Relaxed structures from a DFT study of perovskite SrSnO3; (110) film at +2% biaxial strain

They can include metastable forms, forms that only their symmetry keeps from distorting, and reference structures, such as a clean host or a free molecule. Many lattices were held, and may come from another functional. Learned potentials proposed many of the starting structures, and made any amorphous part.

A crystal, started in the perovskite structure (SrSnO3), loosely relaxed in PBEsol while clamped as a (110) film:
{"group": "P-1", "cell": {"a": 5.777, "b": 5.798, "c": 8.102, "alpha": 91.25, "beta": 91.55, "gamma": 90.92}, "sites": [["O", "2i", 0.0758, 0.9846, 0.7506], ["O", "2i", 0.2144, 0.7149, 0.0377], ["O", "2i", 0.2189, 0.7197, 0.4626], ["O", "2i", 0.2819, 0.2177, 0.4578], ["O", "2i", 0.2855, 0.2164, 0.0427], ["O", "2i", 0.4242, 0.4767, 0.7493], ["Sn", "1a", 0, 0, 0], ["Sn", "1b", 0, 0, 0.5], ["Sn", "1e", 0.5, 0.5, 0], ["Sn", "1h", 0.5, 0.5, 0.5], ["Sr", "2i", 0.0072, 0.4673, 0.2483], ["Sr", "2i", 0.492, 0.9683, 0.2522]]}

A crystal, started in the perovskite structure (SrSnO3), loosely relaxed in PBEsol while clamped as a (110) film:
{"group": "Pnma", "cell": {"a": 5.638, "b": 8.25, "c": 5.834}, "sites": [["O", "4c", 0.0141, 0.25, 0.9304], ["O", "8d", 0.2115, 0.0366, 0.2877], ["Sn", "4a", 0, 0, 0], ["Sr", "4c", 0.0254, 0.75, 0.503]]}

A crystal, started in the perovskite structure (SrSnO3), relaxed in PBEsol while clamped as a (110) film:
{"group": "Pnma", "cell": {"a": 5.834, "b": 8.25, "c": 5.613}, "sites": [["O", "4c", 0.0194, 0.25, 0.5686], ["O", "8d", 0.2096, 0.0377, 0.2074], ["Sn", "4b", 0, 0, 0.5], ["Sr", "4c", 0.0398, 0.75, 0.9895]]}

A crystal, started in the perovskite structure (SrSnO3), relaxed in r2SCAN+rVV10 while clamped as a (110) film:
{"group": "Pnma", "cell": {"a": 5.824, "b": 8.236, "c": 5.611}, "sites": [["O", "4c", 0.0153, 0.25, 0.5615], ["O", "8d", 0.2119, 0.0336, 0.21], ["Sn", "4b", 0, 0, 0.5], ["Sr", "4c", 0.0343, 0.75, 0.9912]]}

A crystal, started in the perovskite structure (SrSnO3), relaxed in LDA while clamped as a (110) film:
{"group": "Pnma", "cell": {"a": 5.778, "b": 8.172, "c": 5.555}, "sites": [["O", "4c", 0.0193, 0.25, 0.5688], ["O", "8d", 0.2091, 0.0379, 0.2068], ["Sn", "4b", 0, 0, 0.5], ["Sr", "4c", 0.0407, 0.75, 0.9891]]}
